Relaxed point defects in As3Li7Na2 (P-3m1)

Each is one defect in a periodic cell, named by the atoms that it adds and removes. Nearby atoms may have rearranged, and its site needn't be the most stable one. Unless it was free, the lattice is the bulk crystal's, which may come from another functional.

One As vacancy (As20Li49Na14, charge +3), relaxed in r2SCAN:
83
Lattice="2.2246 11.5593 0 -8.8984 7.7062 0 -2.2246 3.8531 10.9642" pbc="T T T"
As -2.227 3.851 0.003
As -0.001 7.701 0.025
As -6.667 11.554 0.003
As -2.211 11.557 0.033
Li -4.452 5.137 0.932
Li 0.001 5.141 0.896
Li -6.67 8.995 0.91
Li -2.216 8.992 0.94
Li -4.451 12.844 0.937
Li -0.009 12.851 0.917
Li -6.681 16.683 0.927
Na 0.008 2.578 1.73
Na -2.23 6.407 1.835
Na -4.451 10.298 1.86
Na 0.008 10.253 1.863
Na -6.685 14.113 1.861
Na -2.21 14.135 1.873
Na -6.695 6.411 2.039
Li -2.201 3.846 2.764
Li -4.442 7.7 2.804
Li 0.002 7.692 2.794
Li -6.687 11.547 2.779
Li -2.225 11.562 2.784
Li -4.455 15.391 2.798
Li -6.687 19.284 2.807
As -4.442 5.142 3.73
As -6.723 8.994 3.733
As -2.239 8.988 3.724
As -8.886 12.796 3.744
As -4.452 12.845 3.723
As 0.027 12.876 3.718
As -6.69 16.699 3.733
Li -8.901 10.273 4.405
Li -2.093 6.436 4.584
Li -4.53 10.164 4.593
Li -0.084 10.388 4.591
Li -2.26 14.093 4.625
Li -6.703 14.188 4.621
Li -4.394 17.978 4.691
Li -2.436 3.981 5.324
Li -2.532 11.43 5.344
Li -4.168 7.532 5.365
Li 0.026 8.028 5.367
Li -6.476 11.721 5.354
Li -4.453 15.402 5.355
Li -6.682 18.99 5.378
Li -6.386 8.808 6.225
Li -0.308 12.675 6.21
Li -8.887 13.194 6.218
Li -4.513 5.134 6.369
Li -2.224 9 6.357
Li -4.415 12.902 6.371
Li -6.639 16.62 6.381
As -2.207 6.398 7.241
As -4.49 10.287 7.245
As -8.871 18.01 7.247
As -6.676 14.063 7.273
As -2.165 14.147 7.274
As -4.505 18.011 7.293
Li -4.437 7.715 8.122
Li -2.227 11.546 8.105
Li -8.905 15.432 8.118
Li -4.449 15.408 8.111
Li -2.486 4.025 8.238
Li -6.382 11.712 8.26
Li -6.694 18.939 8.273
Na -2.224 8.999 9.148
Na -6.619 8.953 9.178
Na -0.057 12.804 9.163
Na -8.884 12.914 9.158
Na -4.287 12.911 9.207
Na -6.678 16.528 9.208
Na -2.355 16.779 9.192
Li -2.233 6.438 10.024
Li -4.423 10.273 10.081
Li -6.644 14.069 10.113
Li -2.176 14.169 10.112
Li -8.901 17.952 10.091
Li -4.498 17.982 10.117
Li -8.893 10.269 10.436
As -11.086 11.549 10.901
As -6.696 11.537 10.923
As -6.68 19.294 10.921

One interstitial As atom (As22Li49Na14, charge +1, atomic moments summing to 1 μB), loosely relaxed in r2SCAN:
85
Lattice="2.2246 11.5593 0 -8.8984 7.7062 0 -2.2246 3.8531 10.9642" pbc="T T T"
As -4.43 7.695 0.012
As 0.018 7.748 0.001
As -4.444 15.391 0.072
Li -0.016 12.84 0.731
Li -4.384 5.116 0.881
Li 0.001 5.098 0.862
Li -2.197 9.02 0.886
Li -4.454 12.821 0.913
Li -6.505 8.952 1.024
As -6.327 18.892 1.009
Li -6.63 16.423 1.108
Na -2.178 6.457 1.821
Na -8.838 10.175 1.827
Na 0.01 10.233 1.932
Na -4.378 10.297 1.878
Na -6.687 13.951 1.923
Na -2.215 14.094 1.854
Na -6.413 6.239 2.129
Li -2.168 3.832 2.555
Li -4.345 7.729 2.827
Li -2.185 11.552 2.821
Li 0.034 7.672 2.854
Li -6.663 11.469 2.873
Li -4.453 15.289 2.89
Li -6.639 19.228 3.39
As -4.337 5.1 3.664
As -2.178 9.009 3.694
As -8.906 12.781 3.657
As -4.442 12.792 3.708
As -0.002 12.869 3.68
As -6.567 8.98 3.783
As -6.655 16.571 3.824
Li -2.172 6.449 4.571
Li -4.396 10.285 4.644
Li -2.283 14.162 4.602
Li -8.86 10.226 4.655
Li 0.016 10.302 4.7
Li -6.712 14.044 4.667
Li -4.464 17.995 4.767
Li -2.209 3.847 4.94
Li -4.311 7.743 5.415
Li -2.279 11.665 5.442
Li 0.001 7.706 5.48
Li -6.616 11.453 5.517
Li -4.585 15.374 5.542
Li -6.687 19.269 6.018
Li -4.431 5.122 6.192
Li -2.184 9.074 6.293
Li -8.911 12.816 6.259
Li -4.498 12.832 6.315
Li -0.035 12.892 6.305
Li -6.612 8.955 6.355
Li -6.723 16.668 6.387
As -2.241 6.546 7.134
As -2.33 14.139 7.176
As -8.892 10.248 7.278
As -4.453 10.326 7.252
As 0.01 10.335 7.303
As -6.716 14.108 7.265
As -4.557 18.017 7.297
Li -2.257 3.889 7.569
Li -4.441 7.829 8.067
Li -6.712 11.566 8.137
Li -2.231 11.649 8.086
Li -8.93 15.446 8.106
Li -4.55 15.387 8.131
Li -6.727 19.286 8.403
Na -2.482 16.882 8.832
Na -2.21 9.168 9.041
Na -8.906 12.886 9.028
Na -6.678 9.025 9.101
Na -4.518 12.818 9.082
Na -0.052 12.945 9.133
Na -6.717 16.66 9.137
As -2.568 4.227 9.95
Li -2.265 6.695 9.851
Li -2.389 14.165 9.934
Li -4.442 10.295 10.046
Li -6.699 14.097 10.073
Li -8.896 18.019 10.099
Li -4.512 18.002 10.077
Li -8.877 10.278 10.228
As -4.451 7.727 10.885
As -4.464 15.422 10.943
As -8.915 15.369 10.958

One interstitial As atom (As22Li49Na14, charge -1), loosely relaxed in r2SCAN:
85
Lattice="2.2246 11.5593 0 -8.8984 7.7062 0 -2.2246 3.8531 10.9642" pbc="T T T"
As -0.01 7.688 0.001
As -4.422 15.356 0.041
Li -6.821 8.849 0.691
Li 0.14 12.697 0.77
Li -4.449 5.139 0.892
Li -0.017 5.098 0.864
Li -2.256 9.02 0.892
Li -4.413 12.819 0.909
As -6.676 18.683 1.029
Li -6.666 16.337 1.075
Na -2.221 6.448 1.799
Na -8.866 10.083 1.77
Na -4.579 10.227 1.832
Na -2.151 14.085 1.808
Na -6.668 13.907 1.915
Na -6.567 6.311 2.07
Na -0.115 10.152 2.087
Li -2.166 3.826 2.593
Li 0.034 7.607 2.848
Li -4.43 7.716 2.812
Li -2.284 11.538 2.767
Li -6.717 11.448 2.915
Li -4.449 15.306 2.861
Li -6.665 19.261 3.321
As -4.4 5.127 3.647
As -0.034 5.062 3.649
As -2.238 8.994 3.685
As -4.461 12.791 3.682
As -0.08 12.894 3.737
As -6.601 8.98 3.825
As -6.683 16.534 3.864
Li -2.191 6.442 4.558
Li -8.904 10.22 4.636
Li -4.421 10.303 4.646
Li -2.335 14.179 4.572
Li 0.05 10.326 4.747
Li -6.712 14.017 4.679
Li -4.441 17.979 4.748
Li -2.323 3.799 5.016
Li -4.282 7.766 5.409
Li -2.213 11.761 5.362
Li 0.001 7.705 5.479
Li -4.611 15.353 5.549
Li -6.682 11.356 5.597
Li -6.571 19.318 5.944
Li -4.453 5.14 6.21
Li -8.945 12.792 6.214
Li -2.183 9.101 6.28
Li -4.474 12.814 6.313
Li 0.008 12.897 6.324
Li -6.559 8.938 6.386
Li -6.704 16.675 6.4
As -2.212 6.583 7.095
As -2.295 14.138 7.134
As -8.816 10.223 7.222
As -4.434 10.327 7.277
As -6.657 14.123 7.274
As -4.496 17.99 7.312
As -8.86 18.055 7.311
Li -2.23 3.856 7.638
Li -2.178 11.67 8.044
Li -4.445 7.811 8.097
Li -4.466 15.401 8.146
Li -8.929 15.509 8.11
Li -6.612 11.58 8.191
Li -6.73 19.292 8.366
Na -8.782 12.967 8.878
Na -2.329 16.805 8.889
Na -2.223 9.21 9.044
Na -6.743 9.033 9.146
Na -4.318 12.89 9.13
Na -0.031 13.037 9.192
Na -6.672 16.668 9.154
As -2.218 4.435 9.93
Li -2.23 6.781 9.884
Li -4.481 10.298 10.048
Li -6.64 14.097 10.068
Li -8.876 18.02 10.095
Li -4.446 17.978 10.064
Li -9.034 10.42 10.189
Li -2.076 14.268 10.27
As -4.474 7.762 10.916
As -6.695 11.571 10.961
As -8.885 15.43 10.957
As -4.424 15.399 10.96

One interstitial As atom (As22Li49Na14, charge +2, atomic moments summing to 0.5 μB), loosely relaxed in r2SCAN:
85
Lattice="2.2246 11.5593 0 -8.8984 7.7062 0 -2.2246 3.8531 10.9642" pbc="T T T"
As -4.425 7.693 0.003
As 0.013 7.743 0.002
As -4.447 15.399 0.07
Li -0.027 12.847 0.729
Li -4.377 5.108 0.874
Li -0.002 5.112 0.86
Li -2.199 9.011 0.885
Li -4.455 12.83 0.907
Li -6.458 9.006 0.999
As -6.284 18.973 1.017
Li -6.633 16.444 1.077
Na -2.182 6.453 1.826
Na -8.858 10.22 1.837
Na -4.35 10.312 1.875
Na 0.009 10.258 1.926
Na -6.689 13.969 1.912
Na -2.223 14.094 1.864
Na -6.398 6.233 2.102
Li -2.19 3.844 2.559
Li -4.344 7.73 2.819
Li 0.026 7.679 2.845
Li -2.187 11.563 2.833
Li -6.666 11.479 2.856
Li -4.452 15.293 2.882
Li -6.678 19.235 3.391
As -4.344 5.101 3.676
As -6.575 8.985 3.735
As -2.179 8.997 3.712
As -8.901 12.79 3.658
As -4.438 12.795 3.729
As -0.006 12.869 3.701
As -6.661 16.589 3.788
Li -2.171 6.43 4.579
Li -8.857 10.228 4.648
Li -4.377 10.287 4.638
Li -2.257 14.174 4.618
Li 0.001 10.297 4.702
Li -6.706 14.038 4.655
Li -4.468 17.997 4.746
Li -2.187 3.847 4.944
Li -4.321 7.715 5.42
Li 0.002 7.706 5.48
Li -6.615 11.469 5.506
Li -2.279 11.649 5.453
Li -4.574 15.402 5.537
Li -6.707 19.27 6.015
Li -4.427 5.12 6.213
Li -6.637 8.944 6.341
Li -2.19 9.08 6.305
Li -8.896 12.82 6.257
Li -4.517 12.831 6.32
Li -0.037 12.89 6.312
Li -6.724 16.688 6.379
As -2.235 6.529 7.171
As -4.457 10.323 7.23
As -6.715 14.119 7.247
As -2.322 14.134 7.224
As -8.888 10.249 7.258
As 0.006 10.327 7.302
As -4.549 18.016 7.284
Li -2.217 3.882 7.567
Li -4.444 7.824 8.076
Li -6.708 11.555 8.125
Li -2.228 11.638 8.102
Li -8.922 15.437 8.114
Li -4.552 15.387 8.139
Li -6.706 19.274 8.4
Na -2.498 16.883 8.856
Na -2.206 9.15 9.049
Na -8.905 12.857 9.032
Na -6.672 9.026 9.094
Na -4.541 12.802 9.082
Na -0.039 12.9 9.125
Na -6.716 16.663 9.132
As -2.611 4.146 9.941
Li -2.262 6.674 9.882
Li -2.436 14.112 9.96
Li -4.44 10.286 10.052
Li -6.696 14.106 10.073
Li -8.893 18.007 10.1
Li -4.518 18.009 10.085
Li -8.869 10.27 10.23
As -4.447 7.719 10.888
As -8.91 15.374 10.957
As -4.469 15.424 10.953

As in place of one Na atom (As22Li49Na13, charge +2), relaxed in r2SCAN:
84
Lattice="2.2246 11.5593 0 -8.8984 7.7062 0 -2.2246 3.8531 10.9642" pbc="T T T"
As -4.481 7.686 0.004
As -6.74 11.521 0.22
Li -0.095 5.204 0.822
Li -6.685 8.875 0.842
Li -4.502 5.13 0.901
Li -2.213 8.98 0.876
Li -6.712 16.713 0.892
Li -4.393 12.875 0.97
Li 0.384 13.085 1.09
Na -2.295 6.404 1.821
Na -4.405 10.233 1.82
Na -0.026 10.389 1.782
Na -2.148 14.105 1.807
Na -6.666 14.18 1.837
Na -6.733 6.375 1.869
As -8.345 10.594 2.08
Li -2.083 3.748 2.737
Li -0.012 7.785 2.685
Li -4.44 7.686 2.794
Li -2.227 11.56 2.819
Li -4.419 15.402 2.829
Li -6.719 19.416 2.778
Li -6.368 11.722 3.046
As -6.719 9.129 3.609
As -8.804 12.713 3.6
As -4.462 5.18 3.708
As -2.214 8.953 3.675
As -6.724 16.705 3.709
As -0.056 12.849 3.763
As -4.356 12.905 3.756
Li -2.277 6.422 4.607
Li -0.086 10.356 4.581
Li -2.206 14.181 4.595
Li -8.985 10.185 4.701
Li -4.397 10.309 4.662
Li -6.62 14.156 4.67
Li -4.49 17.885 4.654
Li -0.021 7.969 5.364
Li -2.313 3.806 5.485
Li -2.249 11.745 5.487
Li -4.337 15.355 5.5
Li -6.789 19.061 5.533
Li -4.352 7.598 5.601
Li -6.707 11.512 5.729
Li -6.738 8.952 6.345
Li -2.252 9.057 6.294
Li -8.932 12.83 6.324
Li -6.635 16.607 6.343
Li -4.457 5.113 6.374
Li -4.474 12.831 6.364
Li 0.009 12.833 6.364
As -2.235 6.417 7.204
As -4.496 10.269 7.239
As -2.241 14.122 7.244
As -4.47 17.976 7.223
As -0.006 10.231 7.265
As -8.909 10.276 7.264
As -6.726 14.095 7.284
Li -8.939 15.38 7.906
Li -2.271 3.862 8.109
Li -2.238 11.543 8.123
Li -4.457 15.414 8.146
Li -6.695 19.254 8.148
Li -4.491 7.696 8.156
Li -6.716 11.557 8.249
Na -2.254 8.941 9.042
Na -6.706 8.977 9.102
Na -8.986 12.843 9.078
Na -4.444 12.843 9.095
Na -0.012 12.866 9.094
Na -6.685 16.679 9.099
Na -2.245 16.695 9.199
Li -4.466 10.274 10.02
Li -2.255 14.118 10.035
Li -8.949 18.049 10.043
Li -4.486 17.96 10.044
Li -8.908 10.262 10.058
Li -6.657 14.038 10.058
Li -2.268 6.407 10.293
As -4.494 7.755 10.924
As -2.244 11.554 10.935
As -4.51 15.4 10.939
As -8.892 23.086 10.933
As -6.709 19.228 10.954

As in place of one Na atom (As22Li49Na13, charge -2), loosely relaxed in r2SCAN:
84
Lattice="2.2246 11.5593 0 -8.8984 7.7062 0 -2.2246 3.8531 10.9642" pbc="T T T"
As -0.01 0.102 0.038
Li 0.022 5.034 0.279
Li -4.453 12.825 0.842
Li -4.516 5.146 0.86
Li -2.166 8.898 0.966
Li -6.667 16.492 0.993
Li -1.774 1.922 1.091
Li -7.368 9.797 1.201
Na -4.612 10.14 1.714
Na -2.036 5.967 1.774
Na -6.88 6.725 1.843
Na -2.158 14.078 1.819
Na 0.193 10.544 1.866
Na -6.905 13.708 1.856
As -0.123 3.813 2.265
Li -4.328 7.549 2.694
Li -8.968 8.815 2.685
Li -4.524 15.359 2.67
Li -0.025 7.767 2.776
Li -2.305 11.458 2.756
Li -6.762 11.368 3.26
Li -2.234 3.632 3.389
As -4.466 5.059 3.667
As -2.236 8.909 3.652
As -4.497 12.804 3.679
As -6.698 16.562 3.681
As -6.604 8.87 3.806
As -0.146 12.68 3.851
As -8.924 12.85 4.297
Li -2.346 6.383 4.648
Li -0.068 10.144 4.588
Li -4.456 10.271 4.593
Li -4.459 17.842 4.552
Li -6.644 14.102 4.672
Li -2.181 14.097 4.695
Li -8.873 10.309 4.769
Li -6.715 19.031 4.98
Li -4.675 7.682 5.317
Li -4.466 15.358 5.341
Li -0.09 7.608 5.442
Li -2.11 11.483 5.415
Li -6.562 11.682 5.822
Li -2.024 3.983 5.964
Li -2.309 8.914 6.18
Li -4.454 5.095 6.322
Li -6.769 8.96 6.319
Li -4.32 12.835 6.319
Li -6.683 16.628 6.267
Li 0.052 12.803 6.365
Li -8.775 12.801 6.74
As -2.204 6.386 7.247
As -0.001 10.231 7.177
As -4.439 10.307 7.183
As -4.477 17.916 7.152
As -6.553 14.065 7.275
As -2.16 14.139 7.32
As -8.899 10.286 7.427
Li -6.702 19.241 7.924
Li -4.517 7.657 7.986
Li -2.182 11.583 8.095
Li -8.799 15.345 8.074
Li -4.407 15.389 8.083
Li -6.636 11.547 8.319
Li -2.201 3.91 8.386
Na -2.216 8.968 8.757
Na -6.715 8.939 9.048
Na -6.621 16.716 9.031
Na -4.372 12.846 9.149
Na -2.276 16.687 9.222
Na -8.862 20.55 9.181
Na -8.821 12.809 9.512
Li -2.251 6.491 9.979
Li -4.452 10.238 9.958
Li -6.567 14.168 9.966
Li -8.855 17.947 9.981
Li -4.47 17.966 10.012
Li -8.848 10.213 10.128
Li -2.211 14.137 10.132
As -4.569 7.742 10.525
As -8.743 15.47 10.609
As -2.189 11.508 10.928
As -6.681 19.238 10.934
As -6.582 11.496 10.952
As -4.448 15.386 10.962

As in place of one Na atom (As22Li49Na13, charge -4), loosely relaxed in r2SCAN:
84
Lattice="2.2246 11.5593 0 -8.8984 7.7062 0 -2.2246 3.8531 10.9642" pbc="T T T"
As -2.187 11.56 0.011
Li -4.475 5.169 0.855
Li -2.22 9.005 0.944
Li -4.426 12.858 0.867
Li -6.679 16.663 0.851
Li -0.016 4.755 1.045
Li -7.009 9.189 1.023
Li 0.33 13.049 1.028
Na -2.145 6.331 1.83
Na -6.718 6.517 1.836
Na -4.574 10.254 1.837
Na 0.064 10.398 1.837
Na -6.75 14.035 1.843
Na -2.113 14.122 1.853
As -8.898 10.272 1.972
Li -6.639 19.607 2.742
Li -1.927 3.676 2.785
Li -6.976 11.387 2.784
Li -4.451 15.402 2.784
Li -4.384 7.642 2.852
Li 0.009 7.786 2.86
Li -2.281 11.531 2.855
As -4.418 5.07 3.69
As -2.221 8.998 3.691
As -4.518 12.849 3.682
As -6.65 16.757 3.68
As -6.402 8.818 3.908
As -0.248 12.694 3.911
As -8.905 13.157 3.921
Li -8.893 10.265 4.38
Li -2.228 6.454 4.647
Li -4.432 10.258 4.637
Li -2.26 14.09 4.645
Li -6.704 14.191 4.644
Li -4.399 17.942 4.634
Li -0.05 10.286 4.652
Li -6.646 19.276 5.344
Li -2.193 3.852 5.382
Li -6.713 11.581 5.415
Li -4.463 7.695 5.46
Li -0.058 7.695 5.463
Li -2.233 11.567 5.487
Li -4.446 15.384 5.481
Li -4.432 5.116 6.336
Li -6.631 8.973 6.341
Li -2.24 8.991 6.346
Li -4.462 12.833 6.306
Li -0.034 12.817 6.343
Li -6.677 16.695 6.292
Li -8.906 12.893 6.382
As -8.866 10.272 7.198
As -2.259 6.439 7.26
As -4.425 10.321 7.256
As -0.002 10.264 7.265
As -6.619 14.128 7.261
As -2.27 14.128 7.267
As -4.467 17.938 7.258
Li -2.229 3.805 8.102
Li -4.501 7.74 8.134
Li -6.688 11.61 8.111
Li -8.85 15.447 8.14
Li -6.671 19.257 8.056
Li -2.245 11.532 8.152
Li -4.404 15.42 8.164
Na -6.734 9.048 9.071
Na -0.002 12.766 9.074
Na -4.442 12.854 9.135
Na -6.598 16.711 9.075
Na -2.232 8.912 9.196
Na -8.966 12.891 9.193
Na -2.149 16.743 9.195
Li -8.926 10.258 10.022
Li -4.48 10.288 10.032
Li -2.2 14.1 10.033
Li -6.644 14.159 10.041
Li -8.855 17.944 10.031
Li -4.452 18.012 10.046
Li -2.227 6.43 10.531
As -4.665 7.84 10.727
As 0.015 15.174 10.72
As -8.696 15.522 10.733
As -6.688 11.591 10.949
As -2.238 11.536 10.962
As -6.675 19.268 10.956

As in place of one Na atom (As22Li49Na13, charge +1, atomic moments summing to 0.5 μB), loosely relaxed in r2SCAN:
84
Lattice="2.2246 11.5593 0 -8.8984 7.7062 0 -2.2246 3.8531 10.9642" pbc="T T T"
As -4.505 7.691 0.045
Li -0.158 5.206 0.767
Li -6.748 8.857 0.825
Li -4.497 5.102 0.917
Li -2.261 9.027 0.905
Li -4.389 12.88 0.91
Li -6.718 16.661 0.903
Li -1.504 1.711 1.204
Na -0.011 10.487 1.727
Na -2.298 6.444 1.826
Na -2.044 14.028 1.765
Na -6.72 6.362 1.874
Na -4.568 10.307 1.859
Na -6.682 14.035 1.862
As -8.098 10.801 2.017
Li -2.031 3.783 2.727
Li 0.005 7.819 2.672
Li -4.451 7.708 2.827
Li -2.259 11.516 2.788
Li -4.405 15.363 2.782
Li -6.65 19.463 2.751
Li -6.46 11.658 3.51
As -8.868 12.856 3.647
As -4.448 5.144 3.707
As -6.655 8.985 3.722
As -2.211 8.988 3.667
As -4.358 12.887 3.72
As -6.702 16.7 3.692
As -0.027 12.844 3.751
Li -0.048 10.323 4.549
Li -2.307 6.467 4.602
Li -8.94 10.232 4.641
Li -2.205 14.163 4.565
Li -4.475 17.868 4.645
Li -4.393 10.262 4.701
Li -6.646 14.172 4.684
Li -0.051 7.9 5.335
Li -2.344 3.869 5.413
Li -2.155 11.722 5.416
Li -6.751 19.11 5.41
Li -4.34 15.339 5.47
Li -4.46 7.577 5.598
Li -6.722 11.497 6.077
Li -2.271 9.041 6.274
Li -4.442 12.809 6.328
Li -8.956 12.851 6.302
Li 0.038 12.861 6.338
Li -6.656 16.625 6.316
Li -4.472 5.097 6.4
Li -6.737 8.918 6.358
As -2.266 6.418 7.19
As -0.018 10.241 7.231
As -2.246 14.108 7.227
As -4.476 17.951 7.232
As -8.891 10.286 7.264
As -4.524 10.267 7.278
As -6.725 14.067 7.285
Li -8.963 15.385 7.937
Li -2.296 3.854 8.09
Li -2.245 11.548 8.088
Li -4.46 15.406 8.137
Li -6.703 19.238 8.095
Li -4.508 7.666 8.172
Li -6.727 11.552 8.424
Na -2.276 8.961 9.009
Na -9.012 12.846 9.043
Na -6.723 8.945 9.121
Na -4.443 12.847 9.094
Na 0 12.849 9.086
Na -6.71 16.664 9.082
Na -2.262 16.673 9.312
Li -4.485 10.271 10.033
Li -2.248 14.08 10.01
Li -4.518 17.947 10.026
Li -8.954 18.03 10.035
Li -8.924 10.255 10.069
Li -6.675 14.045 10.067
Li -2.247 6.439 10.246
As -4.524 7.756 10.895
As -2.261 11.552 10.923
As -8.955 15.407 10.947
As -4.541 15.37 10.915
As -0.001 15.354 10.897
As -6.712 19.225 10.942

As in place of one Na atom (As22Li49Na13, charge -1, atomic moments summing to 0.5 μB), loosely relaxed in r2SCAN:
84
Lattice="2.2246 11.5593 0 -8.8984 7.7062 0 -2.2246 3.8531 10.9642" pbc="T T T"
As -8.891 7.73 0.013
As -4.439 7.71 0.024
As -2.185 11.563 0.018
As -4.469 15.382 0.017
Li 0.002 5.233 0.269
Li -4.545 5.188 0.922
Li -4.469 12.845 0.887
Li 0.048 13.004 0.917
Li -6.675 16.519 0.928
Li -2.119 8.946 0.966
Li -6.716 9.117 0.98
Na -2.093 6.16 1.825
Na -4.364 10.228 1.802
Na -2.257 14.13 1.835
Na 0.277 10.417 1.939
Na -6.862 13.871 1.889
Na -6.964 6.532 1.977
As -0.023 3.977 2.184
Li -8.915 9.092 2.375
Li -4.416 7.597 2.738
Li -2.19 11.508 2.794
Li -4.527 15.345 2.767
Li -0.04 7.738 2.907
Li -6.602 11.302 2.936
Li -2.278 3.635 3.113
As -4.464 5.079 3.689
As -2.246 8.955 3.673
As -4.474 12.795 3.711
As -6.694 16.548 3.731
As -6.621 8.877 3.768
As -0.069 12.723 3.784
As -8.987 12.936 4.218
Li -6.685 19.108 4.545
Li -4.446 10.292 4.624
Li -2.363 6.448 4.667
Li -0.08 10.167 4.672
Li -8.911 10.335 4.655
Li -6.635 14.095 4.705
Li -2.176 14.128 4.675
Li -4.407 17.853 4.668
Li -4.605 7.782 5.392
Li -2.161 11.59 5.454
Li -4.458 15.333 5.454
Li -8.909 15.319 5.572
Li -6.642 11.559 5.704
Li -2.117 3.959 5.804
Li -2.265 8.96 6.211
Li -4.455 5.116 6.319
Li -6.819 8.909 6.318
Li -4.399 12.802 6.35
Li 0.093 12.781 6.328
Li -6.673 16.712 6.296
Li -8.824 12.774 6.644
As -0.038 10.203 7.248
As -4.477 10.261 7.225
As -4.444 17.913 7.24
As -2.213 6.378 7.258
As -6.609 14.082 7.302
As -2.188 14.107 7.285
As -8.898 10.278 7.367
Li -6.704 19.223 7.81
Li -4.539 7.684 8.054
Li -2.205 11.543 8.133
Li -4.4 15.399 8.143
Li -8.829 15.368 8.155
Li -2.215 3.844 8.296
Li -6.671 11.543 8.278
Na -2.259 8.869 8.794
Na -6.781 8.928 9.102
Na -4.385 12.845 9.146
Na -6.634 16.721 9.077
Na -2.174 16.733 9.116
Na -8.843 20.513 9.128
Na -8.927 12.849 9.271
Li -4.502 10.254 9.986
Li -6.6 14.121 10.019
Li -8.875 17.943 10.01
Li -4.464 17.941 10.033
Li -2.194 14.141 10.119
Li -8.891 10.262 10.159
Li -2.222 6.46 10.43
As -4.572 7.733 10.739
As -8.755 15.413 10.791
As -2.213 11.558 10.932

As in place of one Na atom (As22Li49Na13, charge -3, atomic moments summing to 0.5 μB), loosely relaxed in r2SCAN:
84
Lattice="2.2246 11.5593 0 -8.8984 7.7062 0 -2.2246 3.8531 10.9642" pbc="T T T"
As -2.177 11.549 0.005
Li -6.68 16.68 0.838
Li -4.458 5.16 0.904
Li -2.249 8.987 0.927
Li -4.414 12.867 0.861
Li -6.964 9.154 0.963
Li 0.066 4.801 1.068
Li 0.327 12.958 1.057
Na -6.731 6.498 1.818
Na -4.576 10.278 1.816
Na -0.002 10.333 1.825
Na -6.709 14.117 1.835
Na -2.138 6.338 1.859
Na -2.114 14.117 1.876
As -8.85 10.254 1.996
Li -6.726 19.513 2.709
Li -1.928 3.686 2.841
Li -4.421 7.662 2.804
Li -6.94 11.513 2.763
Li -4.435 15.42 2.795
Li 0.002 7.782 2.876
Li -2.305 11.527 2.852
As -4.445 5.108 3.707
As -2.273 8.995 3.691
As -4.529 12.863 3.683
As -6.665 16.774 3.671
As -6.554 8.908 3.794
As -0.267 12.684 3.899
As -8.904 13.164 3.917
Li -8.965 10.3 4.442
Li -2.25 6.458 4.643
Li -4.478 10.299 4.626
Li -0.074 10.264 4.644
Li -2.268 14.095 4.649
Li -6.709 14.231 4.641
Li -4.444 17.968 4.623
Li -6.724 19.272 5.32
Li -4.46 7.715 5.446
Li -6.77 11.664 5.402
Li -2.26 3.896 5.472
Li -0.092 7.678 5.489
Li -2.226 11.568 5.48
Li -4.438 15.379 5.489
Li -4.46 5.143 6.347
Li -6.678 9.006 6.311
Li -2.25 8.994 6.348
Li -4.468 12.824 6.307
Li -0.04 12.826 6.342
Li -6.682 16.701 6.287
Li -8.922 12.892 6.385
As -8.872 10.277 7.198
As -2.249 6.43 7.258
As -4.431 10.287 7.261
As 0.002 10.262 7.255
As -6.613 14.125 7.255
As -2.265 14.127 7.26
As -4.443 17.965 7.258
Li -6.654 19.272 8.044
Li -2.217 3.796 8.12
Li -4.449 7.71 8.128
Li -2.235 11.513 8.148
Li -6.677 11.576 8.105
Li -8.827 15.444 8.139
Li -4.394 15.419 8.163
Na -6.675 8.998 9.098
Na -4.438 12.836 9.12
Na -6.59 16.725 9.063
Na -8.889 20.47 9.068
Na -2.19 8.891 9.198
Na -8.932 12.87 9.151
Na -2.117 16.716 9.192
Li -8.899 10.244 10.006
Li -2.195 14.087 10.022
Li -6.628 14.16 10.021
Li -8.84 17.947 10.026
Li -4.43 10.268 10.061
Li -4.414 17.972 10.079
Li -2.157 6.391 10.514
As 0.018 15.174 10.73
As -8.682 15.518 10.74
As -4.542 7.765 10.86
As -6.664 11.565 10.942
As -2.231 11.532 10.961
As -6.64 19.265 10.952

As in place of one Li atom (As22Li48Na14, charge +2), relaxed in r2SCAN:
84
Lattice="2.2246 11.5593 0 -8.8984 7.7062 0 -2.2246 3.8531 10.9642" pbc="T T T"
As -4.452 7.705 0.003
As 0.026 7.713 0
As -2.224 11.561 0.001
As -4.462 15.422 0.022
Li 0.026 12.841 0.848
Li -6.673 16.738 0.81
Li -4.446 5.131 0.889
Li 0.006 5.167 0.89
Li -6.682 8.996 0.861
Li -2.249 8.991 0.891
Li -4.455 12.84 0.921
Na 0.015 2.638 1.817
Na -6.642 6.427 1.821
Na -2.241 6.417 1.824
Na -4.461 10.268 1.83
Na -0.029 10.275 1.792
Na -2.212 14.117 1.822
Na -6.674 14.113 1.854
Li -6.658 19.321 2.668
Li -2.193 3.883 2.805
Li -4.432 7.67 2.819
Li -0.075 7.691 2.835
Li -2.257 11.528 2.812
Li -6.676 11.578 2.848
Li -4.371 15.401 2.839
As -4.431 5.089 3.7
As -6.66 8.959 3.684
As -2.269 8.973 3.684
As 0.011 12.81 3.69
As -8.883 12.864 3.712
As -4.455 12.856 3.721
As -6.698 16.807 3.767
Li -2.246 6.406 4.615
Li -0.194 10.223 4.589
Li -4.453 10.294 4.648
Li -2.212 14.136 4.642
Li -4.347 17.961 4.626
Li -8.885 10.192 4.66
Li -6.671 14.074 4.699
As -6.777 18.959 5.288
Li -2.19 3.855 5.484
Li -0.082 7.62 5.535
Li -4.407 7.754 5.509
Li -6.692 11.514 5.535
Li -2.303 11.634 5.525
Li -4.345 15.35 5.554
Li -4.396 5.133 6.308
Li -6.764 8.917 6.298
Li -2.245 8.995 6.305
Li -8.894 12.825 6.335
Li 0.057 12.84 6.312
Li -4.483 12.826 6.357
Li -6.652 16.546 6.399
As -2.217 6.451 7.248
As 0.023 10.266 7.191
As -2.222 14.131 7.243
As -4.442 17.932 7.248
As -8.895 10.315 7.278
As -4.436 10.271 7.259
As -6.675 14.108 7.28
Li -6.661 19.288 8.027
Li -2.233 3.87 8.134
Li -4.429 7.736 8.155
Li -6.667 11.564 8.16
Li -2.245 11.606 8.152
Li -8.876 15.383 8.168
Li -4.465 15.379 8.184
Na -6.673 8.999 9.111
Na -2.228 8.989 9.129
Na -8.898 12.842 9.115
Na -4.464 12.833 9.134
Na 0.016 12.859 9.086
Na -2.214 16.695 9.1
Na -6.665 16.709 9.165
Li -2.218 6.429 10.045
Li -2.221 14.125 10.032
Li -8.887 10.275 10.062
Li -4.449 10.268 10.056
Li -6.679 14.125 10.068
Li -8.873 17.994 10.116
Li -4.454 17.988 10.092
As -2.222 3.864 10.946
As -4.445 7.707 10.957
As -8.899 15.425 10.955
